Relaxed structures from a DFT study of P on C's site in SiC (P63mc)

They can include metastable forms and reference structures, such as a clean host or a free molecule. Learned potentials proposed many of the starting structures, and made any amorphous part.

A periodic cell (C79PSi80, charge +1), relaxed in HSE06:
160
Lattice="-6.1455 10.6444 0 7.6819 -2.6611 -10.0561 -12.2911 -5.3222 0" pbc="T T T"
Si 0 -5.322 -10.054
C -6.171 -5.283 -8.172
C -3.045 -5.277 -8.17
C -7.687 -2.663 -8.176
C -4.611 -2.658 -8.171
C 1.515 -2.658 -8.174
C 4.555 -2.66 -8.174
C -1.53 -2.642 -8.174
C -9.197 -0.039 -8.172
C -6.142 0 -8.169
C -3.073 -0.003 -8.171
C 0.003 0.006 -8.173
C 3.072 0 -8.17
C -1.539 2.642 -8.174
P -10.757 2.661 -8.197
C -7.629 2.665 -8.169
C -4.589 2.663 -8.173
C 1.537 2.664 -8.169
C -6.147 5.324 -8.168
C -3.079 5.32 -8.171
C -0.027 5.277 -8.174
Si -4.608 -5.971 -7.457
Si -6.163 -3.519 -7.54
Si -3.056 -3.508 -7.542
Si -0.01 -3.545 -7.542
Si -7.665 -0.914 -7.54
Si -4.606 -0.886 -7.543
Si -1.531 -0.876 -7.543
Si 1.531 -0.885 -7.544
Si 4.599 -0.884 -7.531
Si -9.012 1.658 -7.456
Si -6.102 1.774 -7.539
Si -3.068 1.765 -7.542
Si 0.002 1.773 -7.544
Si 3.07 1.773 -7.542
Si -7.673 4.442 -7.527
Si -4.612 4.434 -7.54
Si -1.561 4.399 -7.544
Si 1.535 4.428 -7.531
Si -0.211 6.976 -7.459
Si -3.118 7.095 -7.543
C -9.219 -3.547 -5.652
C -3.075 -3.542 -5.652
C -4.613 -0.888 -5.654
C -1.536 -0.883 -5.653
C 1.535 -0.886 -5.653
C -3.073 1.773 -5.653
C 0 1.777 -5.653
C -1.542 4.433 -5.654
C -6.15 7.097 -5.653
C -3.079 7.095 -5.653
C -7.679 -6.212 -5.645
C -6.15 -3.544 -5.648
C -10.756 -0.88 -5.645
C -7.681 -0.889 -5.648
C -12.319 1.76 -5.61
C -9.193 1.762 -5.608
C -6.14 1.775 -5.648
C -7.685 4.436 -5.64
C -4.612 4.435 -5.65
C -10.755 4.466 -5.609
Si -6.159 -5.308 -5.003
Si -7.685 -2.661 -5.023
Si -4.611 -2.657 -5.027
Si -1.539 -2.658 -5.036
Si -9.213 -0.016 -5.003
Si -6.144 -0.001 -5.026
Si -3.077 -0.001 -5.038
Si 0 0.002 -5.035
Si 3.073 0 -5.035
Si -10.756 2.662 -5.033
Si -7.662 2.667 -5.002
Si -4.604 2.662 -5.026
Si -1.538 2.661 -5.036
Si 1.536 2.664 -5.035
Si -9.206 5.338 -5.004
Si -6.144 5.325 -5.025
Si -3.077 5.321 -5.028
Si -0.008 5.305 -5.005
Si -4.612 7.983 -5.036
Si -1.557 7.987 -5.005
C -9.21 -5.325 -3.154
C -10.753 -2.652 -3.154
C -3.084 -0.004 -3.157
C -1.538 2.669 -3.156
C -7.69 7.978 -3.155
C -4.603 7.978 -3.155
C -7.683 -2.661 -3.139
C -4.612 -2.662 -3.143
C -12.293 -0.005 -3.131
C -9.218 -0.003 -3.129
C -6.148 -0.001 -3.142
C -0.001 0 -3.141
C -13.833 2.662 -3.13
C -10.756 2.661 -3.149
C -7.676 2.664 -3.129
C -4.609 2.661 -3.142
C -12.294 5.325 -3.129
C -9.215 5.324 -3.13
C -6.144 5.323 -3.141
C -3.072 5.322 -3.144
Si -10.732 -4.422 -2.554
Si -1.561 0.899 -2.556
Si -6.146 8.844 -2.555
Si -7.681 -4.433 -2.508
Si -12.291 -1.778 -2.515
Si -9.216 -1.774 -2.508
Si -6.146 -1.774 -2.512
Si -3.076 -1.775 -2.521
Si -13.83 0.885 -2.508
Si -10.755 0.886 -2.51
Si -7.679 0.887 -2.508
Si -4.614 0.887 -2.517
Si -15.367 3.55 -2.514
Si -12.291 3.548 -2.51
Si -9.217 3.547 -2.511
Si -3.074 3.55 -2.517
Si -6.14 3.551 -2.506
Si -10.754 6.211 -2.508
Si -7.679 6.207 -2.51
Si -4.607 6.207 -2.517
C -10.724 -4.418 -0.668
C -1.567 0.903 -0.67
C -6.146 8.836 -0.669
C -12.291 -1.775 -0.623
C -9.216 -1.772 -0.619
C -6.147 -1.774 -0.621
C -13.828 0.887 -0.62
C -10.755 0.888 -0.622
C -7.682 0.89 -0.622
C -4.614 0.887 -0.625
C -15.363 3.549 -0.622
C -12.289 3.547 -0.621
C -9.219 3.545 -0.623
C -3.073 3.549 -0.625
C -6.142 3.551 -0.618
C -13.824 6.21 -0.619
C -10.752 6.21 -0.621
C -7.681 6.206 -0.621
C -4.608 6.209 -0.625
C -9.221 8.869 -0.627
Si -0.001 0 -0.291
Si -10.753 -2.649 -0.007
Si -12.291 0.003 -0.001
Si -9.217 0.006 -0.002
Si -6.151 0 -0.003
Si -3.086 -0.006 -0.012
Si -13.824 2.66 0
Si -10.754 2.66 0.001
Si -7.68 2.663 -0.001
Si -4.609 2.661 -0.001
Si -1.538 2.671 -0.01
Si -15.353 5.319 -0.006
Si -12.286 5.322 -0.001
Si -9.219 5.317 -0.003
Si -6.144 5.323 0.001
Si -3.073 5.322 -0.004
Si -10.76 7.981 -0.001
Si -7.693 7.976 -0.011
Si -4.601 7.978 -0.009

A periodic cell (C79PSi80, charge +1), relaxed in DD-r2SCAN (15.1% exact exchange):
160
Lattice="-6.1389 10.6328 0 7.6736 -2.6582 -10.0475 -12.2777 -5.3164 0" pbc="T T T"
Si 0 -5.316 -10.045
Si -3.069 -0.001 -10.046
Si 1.536 2.659 -10.047
C -6.164 -5.277 -8.165
C -3.043 -5.272 -8.163
C -7.679 -2.66 -8.168
C -4.606 -2.655 -8.163
C 1.514 -2.655 -8.167
C 4.55 -2.658 -8.167
C -1.529 -2.64 -8.167
C -9.187 -0.039 -8.164
C -6.135 -0.001 -8.162
C -3.069 -0.003 -8.164
C 0.003 0.006 -8.166
C 3.068 -0.001 -8.163
C -1.538 2.64 -8.167
P -10.745 2.658 -8.189
C -7.622 2.661 -8.162
C -4.585 2.659 -8.166
C 1.535 2.66 -8.163
C -6.14 5.318 -8.161
C -3.076 5.314 -8.164
C -0.027 5.272 -8.166
Si -4.604 -5.966 -7.451
Si -6.156 -3.516 -7.533
Si -3.052 -3.505 -7.535
Si -0.01 -3.541 -7.535
Si -7.657 -0.913 -7.533
Si -4.601 -0.885 -7.536
Si -1.53 -0.876 -7.537
Si 1.529 -0.884 -7.537
Si 4.594 -0.883 -7.524
Si -9.004 1.657 -7.45
Si -6.096 1.772 -7.532
Si -3.065 1.763 -7.536
Si 0.002 1.771 -7.537
Si 3.066 1.771 -7.535
Si -7.665 4.437 -7.52
Si -4.607 4.428 -7.533
Si -1.559 4.394 -7.537
Si 1.533 4.423 -7.524
Si -0.209 6.969 -7.453
Si -3.115 7.087 -7.536
C -7.671 -6.205 -5.64
C -9.209 -3.543 -5.647
C -6.144 -3.54 -5.643
C -3.071 -3.538 -5.647
C -10.745 -0.879 -5.64
C -7.673 -0.889 -5.643
C -4.607 -0.887 -5.649
C -1.535 -0.883 -5.648
C 1.533 -0.886 -5.648
C -12.306 1.757 -5.606
C -9.183 1.759 -5.604
C -6.133 1.772 -5.643
C -3.07 1.771 -5.648
C 0 1.774 -5.648
C -7.677 4.43 -5.635
C -4.607 4.43 -5.645
C -1.541 4.427 -5.649
C -10.744 4.461 -5.605
C -6.144 7.089 -5.648
C -3.077 7.087 -5.648
Si -6.152 -5.303 -4.999
Si -7.676 -2.658 -5.018
Si -4.606 -2.655 -5.022
Si -1.537 -2.655 -5.031
Si -9.204 -0.016 -4.998
Si -6.137 -0.001 -5.021
Si -3.074 -0.002 -5.033
Si 0 0.002 -5.032
Si 3.069 0 -5.031
Si -10.744 2.659 -5.027
Si -7.654 2.664 -4.998
Si -4.599 2.659 -5.021
Si -1.537 2.657 -5.031
Si 1.534 2.66 -5.03
Si -9.196 5.332 -4.999
Si -6.137 5.319 -5.021
Si -3.074 5.315 -5.024
Si -0.008 5.299 -5.001
Si -4.608 7.974 -5.031
Si -1.555 7.978 -5.001
C -9.201 -5.319 -3.151
C -10.742 -2.65 -3.151
C -3.08 -0.004 -3.154
C -1.537 2.665 -3.153
C -7.682 7.969 -3.152
C -4.599 7.97 -3.152
C -7.675 -2.659 -3.136
C -4.607 -2.659 -3.14
C -12.28 -0.005 -3.128
C -9.208 -0.003 -3.127
C -6.142 -0.001 -3.14
C -0.001 0 -3.14
C -13.818 2.659 -3.128
C -10.744 2.657 -3.146
C -7.668 2.661 -3.127
C -4.604 2.658 -3.139
C -12.281 5.319 -3.127
C -9.206 5.318 -3.128
C -6.138 5.317 -3.139
C -3.069 5.316 -3.141
Si -10.721 -4.418 -2.551
Si -1.559 0.897 -2.554
Si -6.14 8.835 -2.552
Si -7.673 -4.428 -2.506
Si -12.278 -1.776 -2.512
Si -9.206 -1.773 -2.506
Si -6.14 -1.772 -2.509
Si -3.072 -1.774 -2.519
Si -13.815 0.884 -2.506
Si -10.744 0.885 -2.508
Si -7.671 0.886 -2.506
Si -4.609 0.886 -2.514
Si -15.35 3.545 -2.512
Si -12.278 3.544 -2.507
Si -9.207 3.543 -2.508
Si -6.134 3.547 -2.504
Si -3.071 3.545 -2.514
Si -10.742 6.204 -2.506
Si -7.671 6.2 -2.508
Si -4.603 6.2 -2.514
C -10.713 -4.414 -0.667
C -1.565 0.901 -0.669
C -6.14 8.827 -0.669
C -12.277 -1.773 -0.622
C -9.207 -1.77 -0.618
C -6.141 -1.773 -0.62
C -13.813 0.886 -0.619
C -10.744 0.887 -0.621
C -7.673 0.888 -0.621
C -4.609 0.886 -0.624
C -15.347 3.545 -0.622
C -12.276 3.543 -0.62
C -9.209 3.541 -0.622
C -6.136 3.546 -0.618
C -3.07 3.545 -0.624
C -13.81 6.203 -0.618
C -10.741 6.203 -0.62
C -7.673 6.199 -0.621
C -4.603 6.202 -0.624
C -9.211 8.859 -0.626
Si -0.001 0 -0.287
Si -10.741 -2.647 -0.007
Si -12.278 0.003 0
Si -9.207 0.006 -0.002
Si -6.145 0 -0.002
Si -3.083 -0.006 -0.012
Si -13.809 2.657 0
Si -7.672 2.66 -0.001
Si -4.605 2.658 0
Si -1.537 2.668 -0.01
Si -15.336 5.313 -0.006
Si -12.273 5.316 -0.001
Si -9.209 5.311 -0.002
Si -3.07 5.316 -0.004
Si -10.748 7.972 -0.001
Si -7.685 7.967 -0.011
Si -4.596 7.969 -0.009

A periodic cell (C79PSi80, charge +1), relaxed in r2SCAN:
160
Lattice="-6.1557 10.662 0 7.6947 -2.6655 -10.0772 -12.3115 -5.331 0" pbc="T T T"
Si 0 -5.331 -10.074
Si -3.077 -0.001 -10.076
Si 1.54 2.666 -10.076
C -6.181 -5.292 -8.189
C -3.051 -5.286 -8.187
C -7.699 -2.667 -8.193
C -4.619 -2.662 -8.188
C 1.518 -2.663 -8.191
C 4.563 -2.665 -8.191
C -1.533 -2.647 -8.191
C -9.212 -0.039 -8.189
C -6.152 -0.001 -8.186
C -3.078 -0.003 -8.188
C 0.003 0.006 -8.19
C 3.076 -0.001 -8.188
C -1.542 2.647 -8.192
P -10.775 2.665 -8.213
C -7.643 2.668 -8.186
C -4.598 2.666 -8.19
C 1.54 2.667 -8.187
C -6.157 5.332 -8.185
C -3.085 5.328 -8.188
C -0.027 5.286 -8.191
Si -0.01 -3.551 -7.558
Si -6.173 -3.526 -7.555
Si -3.061 -3.515 -7.557
Si -7.678 -0.915 -7.555
Si -4.614 -0.888 -7.558
Si -1.534 -0.878 -7.559
Si 1.533 -0.887 -7.56
Si -6.113 1.776 -7.554
Si -3.073 1.768 -7.558
Si 0.002 1.776 -7.559
Si 3.075 1.776 -7.557
Si -4.62 4.441 -7.555
Si -1.564 4.406 -7.559
Si -3.123 7.106 -7.558
Si -4.616 -5.984 -7.473
Si 4.607 -0.885 -7.547
Si -9.03 1.662 -7.473
Si -7.686 4.449 -7.542
Si 1.537 4.435 -7.546
Si -0.209 6.989 -7.475
C -7.692 -6.222 -5.657
C -9.234 -3.553 -5.664
C -6.161 -3.55 -5.66
C -3.08 -3.548 -5.664
C -10.774 -0.882 -5.656
C -7.694 -0.891 -5.66
C -4.62 -0.889 -5.666
C -1.539 -0.885 -5.665
C 1.538 -0.888 -5.665
C -6.15 1.777 -5.659
C -3.079 1.775 -5.665
C 0 1.779 -5.665
C -7.698 4.443 -5.652
C -4.62 4.442 -5.662
C -1.545 4.439 -5.665
C -6.161 7.108 -5.664
C -3.085 7.107 -5.665
C -12.34 1.762 -5.623
C -9.208 1.764 -5.621
C -10.773 4.473 -5.622
Si -6.169 -5.317 -5.013
Si -7.698 -2.666 -5.033
Si -4.619 -2.662 -5.037
Si -1.541 -2.662 -5.045
Si -9.229 -0.016 -5.013
Si -6.154 -0.001 -5.036
Si -3.082 -0.002 -5.048
Si 0 0.002 -5.047
Si 3.078 0 -5.045
Si -10.773 2.666 -5.042
Si -7.674 2.671 -5.012
Si -4.612 2.666 -5.036
Si -1.541 2.665 -5.046
Si 1.539 2.668 -5.045
Si -9.221 5.347 -5.014
Si -6.154 5.334 -5.035
Si -3.082 5.329 -5.038
Si -0.008 5.313 -5.016
Si -4.62 7.996 -5.046
Si -1.56 8 -5.015
C -9.226 -5.334 -3.161
C -10.771 -2.657 -3.16
C -3.089 -0.004 -3.164
C -10.774 2.665 -3.156
C -1.541 2.673 -3.162
C -3.078 5.331 -3.15
C -7.703 7.991 -3.161
C -4.612 7.991 -3.162
C -7.696 -2.666 -3.146
C -4.62 -2.666 -3.149
C -12.314 -0.005 -3.138
C -9.233 -0.003 -3.136
C -6.158 -0.001 -3.149
C -0.001 0 -3.15
C -13.856 2.666 -3.137
C -7.689 2.668 -3.136
C -4.616 2.666 -3.148
C -12.314 5.333 -3.136
C -9.231 5.333 -3.137
C -6.155 5.331 -3.148
Si -10.751 -4.43 -2.559
Si -1.563 0.899 -2.561
Si -6.157 8.859 -2.56
Si -7.694 -4.441 -2.514
Si -12.312 -1.781 -2.52
Si -9.231 -1.778 -2.514
Si -6.157 -1.777 -2.517
Si -3.081 -1.778 -2.526
Si -13.853 0.886 -2.513
Si -10.773 0.887 -2.515
Si -7.692 0.888 -2.513
Si -4.621 0.888 -2.522
Si -15.392 3.555 -2.52
Si -12.312 3.554 -2.515
Si -9.232 3.553 -2.516
Si -6.151 3.556 -2.512
Si -3.079 3.555 -2.522
Si -10.772 6.221 -2.513
Si -7.692 6.217 -2.516
Si -4.615 6.217 -2.522
C -10.743 -4.426 -0.669
C -1.569 0.904 -0.671
C -6.156 8.852 -0.671
C -12.311 -1.778 -0.624
C -9.232 -1.775 -0.62
C -6.158 -1.777 -0.622
C -13.851 0.888 -0.621
C -10.773 0.889 -0.623
C -7.694 0.891 -0.623
C -4.621 0.888 -0.626
C -15.389 3.555 -0.624
C -12.31 3.553 -0.622
C -9.234 3.551 -0.624
C -6.153 3.556 -0.62
C -3.079 3.555 -0.626
C -13.847 6.22 -0.62
C -10.77 6.22 -0.622
C -7.694 6.217 -0.623
C -4.615 6.219 -0.626
C -9.236 8.883 -0.628
Si -0.001 0 -0.285
Si -10.771 -2.654 -0.007
Si -12.312 0.003 0
Si -9.232 0.006 -0.001
Si -6.162 0 -0.002
Si -3.091 -0.006 -0.012
Si -13.847 2.664 0.001
Si -7.693 2.667 -0.001
Si -4.617 2.665 0
Si -1.541 2.675 -0.009
Si -15.378 5.327 -0.006
Si -12.306 5.33 0
Si -9.235 5.326 -0.002
Si -3.078 5.331 -0.003
Si -10.778 7.994 -0.001
Si -7.706 7.989 -0.01
Si -4.608 7.991 -0.009
